Relaxed structures: Fm-3m Pt(100) on Pa-3 FeS2(100)

4 cells of Pt(100) on 1 of FeS2(100), with [01-1] along [010]; the film is strained by −3.2% and −3.2% in the plane and +4.5% along its normal. The learned potential PET-MAD placed the film on the substrate, for up to three pairs of terminations. DFT then relaxed up to 6 Å on each side of the interface, with the rest of the substrate held and the rest of the film rigid, and the same atoms of each slab alone.

The interface (Fe18Pt24S36), relaxed in r2SCAN+rVV10:
78
Lattice="5.3892 0 0 0 5.3892 0 0 0 48" pbc="T T F"
S 4.743 2.061 6.542
S 3.337 4.755 6.545
Fe 5.34 0.066 7.262
Fe 2.745 2.758 7.262
S 2.064 0.661 7.681
S 0.63 3.357 7.679
S 4.77 0.629 9.213
S 3.316 3.322 9.214
Fe 5.384 2.689 9.825
Fe 2.704 5.382 9.826
S 2.068 2.064 10.441
S 0.629 4.759 10.441
S 4.77 2.075 11.885
S 3.314 4.77 11.885
Fe 0 0 12.504
Fe 2.695 2.695 12.504
S 2.075 0.619 13.123
S 0.619 3.314 13.123
S 4.77 0.619 14.58
S 3.314 3.314 14.58
Fe 2.695 0 15.199
Fe 0 2.695 15.199
S 2.075 2.075 15.818
S 0.619 4.77 15.818
S 4.77 2.075 17.274
S 3.314 4.77 17.274
Fe 0 0 17.893
Fe 2.695 2.695 17.893
S 2.075 0.619 18.513
S 0.619 3.314 18.513
S 4.77 0.619 19.969
S 3.314 3.314 19.969
Fe 2.695 0 20.588
Fe 0 2.695 20.588
S 2.075 2.075 21.207
S 0.619 4.77 21.207
S 4.77 2.075 22.664
S 3.314 4.77 22.664
Fe 0 0 23.283
Fe 2.695 2.695 23.283
S 2.075 0.619 23.902
S 0.619 3.314 23.902
S 4.766 0.62 25.349
S 3.318 3.314 25.349
Fe 5.386 2.686 25.975
Fe 2.698 5.38 25.974
S 2.068 2.069 26.584
S 0.627 4.764 26.584
S 4.732 2.034 28.078
S 3.351 4.728 28.078
Fe 2.651 2.653 28.624
Fe 0.044 5.347 28.624
S 2.026 0.671 29.198
S 0.668 3.366 29.198
Pt 2.698 0.411 31.302
Pt 5.347 0.424 31.255
Pt 2.736 3.119 31.255
Pt 5.384 3.105 31.302
Pt 4.048 1.796 33.347
Pt 4.035 4.491 33.347
Pt 1.349 1.781 33.373
Pt 1.345 4.475 33.373
Pt 2.689 0.44 35.418
Pt 5.379 0.44 35.408
Pt 0.004 3.135 35.418
Pt 2.703 3.135 35.408
Pt 1.346 1.785 37.473
Pt 4.04 1.785 37.473
Pt 1.346 4.48 37.473
Pt 4.04 4.48 37.473
Pt 2.692 0.437 39.524
Pt 5.386 0.437 39.524
Pt 2.692 3.132 39.524
Pt 5.386 3.132 39.524
Pt 1.344 1.787 41.528
Pt 4.039 1.787 41.528
Pt 1.344 4.481 41.528
Pt 4.039 4.481 41.528

The strained slab of Fm-3m Pt(100) alone (Pt24), relaxed in r2SCAN+rVV10:
24
Lattice="5.3892 0 0 0 5.3892 0 0 0 24" pbc="T T F"
Pt 0.007 0.444 6.909
Pt 2.701 0.445 6.909
Pt 0.006 3.138 6.909
Pt 2.701 3.139 6.909
Pt 1.353 1.789 8.916
Pt 4.048 1.789 8.916
Pt 1.353 4.484 8.916
Pt 4.048 4.484 8.916
Pt 0.005 0.438 10.956
Pt 2.7 0.439 10.956
Pt 0.005 3.133 10.956
Pt 2.7 3.133 10.956
Pt 1.352 1.781 13.019
Pt 4.047 1.781 13.019
Pt 1.352 4.476 13.019
Pt 4.047 4.476 13.019
Pt 0.003 0.433 15.07
Pt 2.698 0.433 15.07
Pt 0.003 3.128 15.07
Pt 2.698 3.128 15.07
Pt 1.35 1.783 17.074
Pt 4.045 1.783 17.074
Pt 1.35 4.477 17.074
Pt 4.045 4.477 17.074
